Relaxed point defects in InGaSb2 (P-4m2)

Each is one defect in a periodic cell, named by the atoms that it adds and removes. Nearby atoms may have rearranged, and its site needn't be the most stable one. Unless it was free, the lattice is the bulk crystal's, which may come from another functional.

One interstitial Se atom (Ga12In12Sb24Se, charge -2), relaxed in r2SCAN+rVV10:
49
Lattice="-4.4547 -8.9094 -6.3464 4.4547 -8.9094 6.3464 -8.9094 4.4547 6.3464" pbc="T T T"
Ga -6.77 -6.681 -3.279
Se -3.251 -8.126 -2.819
Sb -6.757 -8.923 -1.758
Sb -2.282 -13.625 -1.746
Sb -6.798 -4.492 -1.734
Sb -2.26 -4.384 -1.741
Sb -2.166 -9.967 -1.011
In -4.516 -4.527 -0.099
In -0.116 -13.104 -0.032
In -4.608 -9.054 0.044
In -9.002 -4.443 0.016
In -0.162 -17.546 0.071
In -0.117 -4.236 0.061
Sb -0.073 -10.776 1.533
Sb -4.443 -6.745 1.621
Sb -4.343 -2.273 1.583
Sb -8.762 -2.184 1.617
Sb -0.063 -15.297 1.727
Sb -8.922 -6.699 1.702
Sb 0.011 -6.547 1.689
Sb 0.054 -2.024 1.71
Sb -4.593 -11.242 1.802
Ga -2.217 -11.202 3.088
Ga 2.067 -11.202 3.057
Ga -6.66 -6.771 3.136
Ga -2.218 -6.727 3.121
Ga -6.524 -2.311 3.06
Ga -2.177 -2.261 3.138
Ga -11.149 -6.953 3.152
Ga 2.203 -6.896 3.151
Ga -6.775 -11.267 3.271
Ga -10.231 -2.253 3.817
Sb 2.178 -9.052 4.612
Sb -2.285 -8.96 4.574
Sb -6.623 -4.511 4.579
Sb -2.23 -4.497 4.608
Sb -6.838 -13.469 4.738
Sb -6.756 -8.964 4.659
Sb -6.79 -0.121 4.652
In -9.03 -3.623 5.697
In -4.478 -8.864 6.302
In -0.064 -8.919 6.284
In -4.441 -4.453 6.337
In -4.529 0.005 6.31
In -0.027 -4.49 6.35
Sb -4.533 -6.675 8.04
Sb -0.142 -6.729 8.038
Sb -4.483 -2.234 8.031
Ga -2.337 -6.781 9.562

One interstitial Se atom (Ga12In12Sb24Se), loosely relaxed in r2SCAN+rVV10:
49
Lattice="-4.4547 -8.9094 -6.3464 4.4547 -8.9094 6.3464 -8.9094 4.4547 6.3464" pbc="T T T"
Ga -6.667 -6.697 -3.151
Ga -2.239 -11.163 -3.142
Ga -2.218 -6.702 -3.148
Sb -2.181 -13.41 -1.713
Sb -6.668 -8.932 -1.7
Sb -2.202 -8.936 -1.675
Sb -6.673 -4.478 -1.654
Sb -2.19 -4.475 -1.684
In -8.869 -8.935 0.007
In -4.449 -8.947 0
In 0.02 -8.903 0.04
In -4.418 -4.456 0.001
In -8.929 -4.442 -0.014
In 0.012 -4.415 0.047
In -0.167 -13.186 0.213
Sb 0.005 -15.548 1.73
Sb -4.415 -11.188 1.686
Sb -8.967 -6.684 1.654
Sb -4.408 -6.703 1.664
Sb 0.023 -6.663 1.715
Sb -4.462 -2.252 1.713
Sb -8.933 -2.223 1.679
Sb 0.007 -2.171 1.701
Sb -0.093 -10.998 1.905
Ga -6.673 -11.666 2.952
Ga -6.702 -6.623 2.977
Ga 2.234 -11.142 3.239
Ga -2.205 -6.698 3.194
Ga -6.713 -2.319 3.164
Ga -2.22 -2.249 3.173
Ga -2.311 -11.11 3.328
Sb -6.636 -13.749 4.623
Sb -6.691 -4.517 4.628
Sb -2.206 -4.47 4.648
Sb -2.286 -8.872 4.734
Sb 2.247 -8.921 4.695
Sb -6.67 -0.2 4.703
Se -6.923 -10.648 5.068
Sb -6.727 -8.051 5.137
In -8.835 -13.286 6.318
In -4.453 -4.499 6.318
In 0.042 -4.504 6.33
In 0.006 -8.941 6.359
In -4.403 -8.759 6.528
Sb 0.027 -6.727 8.046
Sb -4.458 -2.283 7.992
Sb -4.396 -6.584 8.206
Ga -2.154 -6.992 9.539
Ga -6.644 -2.285 9.527

One interstitial Se atom (Ga12In12Sb24Se, charge +2), loosely relaxed in r2SCAN+rVV10:
49
Lattice="-4.4547 -8.9094 -6.3464 4.4547 -8.9094 6.3464 -8.9094 4.4547 6.3464" pbc="T T T"
Se -5.377 -8.913 -4.13
Ga -6.748 -6.551 -2.998
Sb -2.29 -13.418 -1.742
Sb -2.294 -8.911 -1.704
Sb -2.321 -4.415 -1.74
Sb -6.723 -8.918 -1.558
Sb -6.665 -4.351 -1.566
In -0.054 -8.919 -0.035
In -4.421 -13.348 0.072
In -4.454 -8.893 0.072
In -4.428 -4.458 0.094
In -8.868 -4.436 0.137
Sb -0.018 -11.173 1.65
Sb -4.399 -11.126 1.736
Sb -0.007 -6.671 1.651
Sb -8.856 -2.182 1.747
Sb 0.05 -15.389 1.786
Sb -8.839 -6.685 1.768
Sb -4.393 -6.681 1.754
Sb 0.08 -2.42 1.768
Sb -4.405 -2.23 1.755
Ga -6.631 -11.113 3.172
Ga -2.184 -11.115 3.217
Ga -11.052 -6.698 3.225
Ga -6.606 -6.681 3.225
Ga -2.171 -6.72 3.217
Ga -6.636 -2.26 3.207
Ga -11.056 -2.218 3.217
Ga -2.268 -2.366 3.329
Sb 2.152 -8.919 4.536
Sb -6.496 -13.363 4.612
Sb -6.673 0.002 4.623
Sb -6.593 -8.922 4.661
Sb -2.123 -8.918 4.696
Sb -6.688 -4.462 4.681
Sb -2.208 -4.567 4.762
In -8.926 -8.825 6.15
In -8.974 -0.097 6.168
In -4.369 -8.909 6.359
In 0.087 -8.905 6.431
In -4.479 -4.47 6.378
In -4.576 0.014 6.441
Sb -4.43 -6.692 8.05
Sb 0.045 -6.665 8.087
Sb -4.405 -2.244 8.054
Ga -6.688 -6.7 9.437
Ga -6.67 -2.231 9.427
Ga -2.205 -6.693 9.505
In -4.415 -4.437 12.325

One interstitial Se atom (Ga12In12Sb24Se, charge -1, atomic moments summing to 0.5 μB), loosely relaxed in r2SCAN+rVV10:
49
Lattice="-4.4547 -8.9094 -6.3464 4.4547 -8.9094 6.3464 -8.9094 4.4547 6.3464" pbc="T T T"
Ga -6.782 -6.648 -3.308
Se -3.363 -8.106 -2.754
Sb -2.302 -13.64 -1.793
Sb -6.799 -8.897 -1.795
Sb -6.779 -4.453 -1.764
Sb -2.249 -4.443 -1.724
Sb -2.274 -10.025 -1.065
In -0.124 -13.138 -0.103
In -4.523 -4.475 -0.093
In -0.145 -17.542 0.045
In -4.677 -8.947 0.029
In -8.969 -4.451 -0.001
In -0.093 -4.223 0.036
Sb -0.033 -10.856 1.535
Sb -4.443 -6.684 1.633
Sb -4.35 -2.232 1.591
Sb -0.066 -15.289 1.702
Sb -8.877 -6.708 1.678
Sb -0.016 -6.536 1.667
Sb -8.772 -2.244 1.693
Sb 0.063 -2.016 1.694
Sb -4.594 -11.175 1.762
Ga 2.128 -11.22 3.072
Ga -2.237 -11.144 3.071
Ga -11.11 -6.989 3.08
Ga -2.231 -6.72 3.14
Ga -6.518 -2.276 3.091
Ga -2.172 -2.243 3.124
Ga -6.646 -6.748 3.151
Ga -6.758 -11.247 3.262
Ga -10.27 -2.381 3.893
Sb 2.174 -9.054 4.613
Sb -2.296 -8.947 4.603
Sb -6.613 -4.486 4.584
Sb -2.234 -4.473 4.593
Sb -6.81 -13.44 4.733
Sb -6.731 -8.951 4.655
Sb -6.769 -0.084 4.651
In -9 -3.971 5.949
In -0.061 -8.883 6.291
In -4.431 -4.46 6.337
In -0.029 -4.437 6.326
In -4.523 -0.016 6.315
In -4.497 -8.905 6.358
Sb -4.498 -6.68 8.043
Sb -0.143 -6.675 8.011
Sb -4.472 -2.246 8.031
Ga -6.717 -2.466 9.455
Ga -2.309 -6.748 9.568

One interstitial Se atom (Ga12In12Sb24Se, charge +1, atomic moments summing to 0.5 μB), relaxed in r2SCAN+rVV10:
49
Lattice="-4.4547 -8.9094 -6.3464 4.4547 -8.9094 6.3464 -8.9094 4.4547 6.3464" pbc="T T T"
Ga -2.245 -11.143 -3.152
Ga -6.689 -6.749 -3.141
Ga -2.214 -6.706 -3.124
Sb -2.2 -13.405 -1.739
Sb -6.675 -8.973 -1.689
Sb -2.219 -8.94 -1.667
Sb -6.69 -4.519 -1.677
Sb -2.209 -4.479 -1.682
In -4.46 -8.953 0.008
In -8.874 -8.93 0.012
In -4.445 -4.473 -0.012
In -0.002 -4.475 0.037
In -8.917 -4.45 -0.003
In 0.001 -0.03 0.011
In -0.122 -13.399 0.113
Sb -4.45 -11.188 1.686
Sb -8.974 -6.683 1.66
Sb -4.43 -6.705 1.666
Sb -0.017 -6.714 1.709
Sb -8.904 -2.267 1.74
Sb -4.458 -2.264 1.696
Sb -0.01 -2.25 1.717
Sb -0.006 -15.656 1.768
Sb -0.038 -11.107 1.792
Ga -6.728 -11.521 2.981
Ga -6.716 -6.511 2.969
Ga -2.283 -11.197 3.241
Ga 2.245 -11.167 3.212
Ga -2.237 -6.702 3.19
Ga 2.206 -6.746 3.18
Ga -2.237 -2.279 3.179
Ga -6.666 -2.217 3.179
Sb -6.664 -4.407 4.638
Sb -6.673 -13.593 4.65
Sb -2.26 -8.932 4.652
Sb 2.217 -8.944 4.67
Sb -2.205 -4.492 4.662
Sb -6.669 -0.096 4.709
Se -6.782 -10.417 5.125
Sb -6.643 -7.794 5.216
In -4.437 -4.496 6.346
In 0.04 -4.512 6.341
In -0.012 -8.955 6.352
In -8.889 -4.477 6.356
In -4.294 -8.854 6.555
Sb 0.026 -6.737 8.042
Sb -4.509 -2.263 8.01
Sb -4.369 -6.615 8.192
Ga -2.131 -6.86 9.574
